Relaxed crystal structures

KHg2Cl3 (P4/nmm), relaxed in r2SCAN+rVV10:
{"group": "P4/nmm", "origin": 2, "cell": {"a": 4.327, "c": 17.318}, "sites": [["K", "2c", 0.25, 0.25, 0.9179], ["Cl", "2c", 0.25, 0.25, 0.1012], ["Hg", "2c", 0.25, 0.25, 0.2628], ["Hg", "2c", 0.25, 0.25, 0.4119], ["Cl", "2c", 0.25, 0.25, 0.5547], ["Cl", "2c", 0.25, 0.25, 0.7542]]}

Hg4AsCl4 (C2/m), relaxed in r2SCAN+rVV10:
{"group": "C2/m", "cell": {"a": 49.488, "b": 3.8, "c": 4.964, "beta": 92.93}, "sites": [["Hg", "4i", 0.0259, 0, 0.0133], ["Hg", "4i", 0.5851, 0, 0.5432], ["Hg", "4i", 0.6368, 0, 0.5714], ["Hg", "4i", 0.1968, 0, 0.1023], ["As", "4i", 0.2472, 0, 0.1644], ["Cl", "4i", 0.0754, 0, 0.0386], ["Cl", "4i", 0.5356, 0, 0.5181], ["Cl", "4i", 0.6863, 0, 0.5937], ["Cl", "4i", 0.1471, 0, 0.073]]}

Hg4AsCl4 (C2/m), relaxed in r2SCAN+rVV10:
{"group": "C2/m", "cell": {"a": 11.957, "b": 3.778, "c": 21.441, "beta": 86.07}, "sites": [["Hg", "4i", 0.0996, 0, 0.9743], ["Hg", "4i", 0.2427, 0, 0.1871], ["Hg", "4i", 0.045, 0, 0.2407], ["Hg", "4i", 0.3904, 0, 0.3975], ["As", "4i", 0.2144, 0, 0.4671], ["Cl", "4i", 0.2916, 0, 0.9275], ["Cl", "4i", 0.4352, 0, 0.1412], ["Cl", "4i", 0.8514, 0, 0.2879], ["Cl", "4i", 0.5805, 0, 0.3511]]}
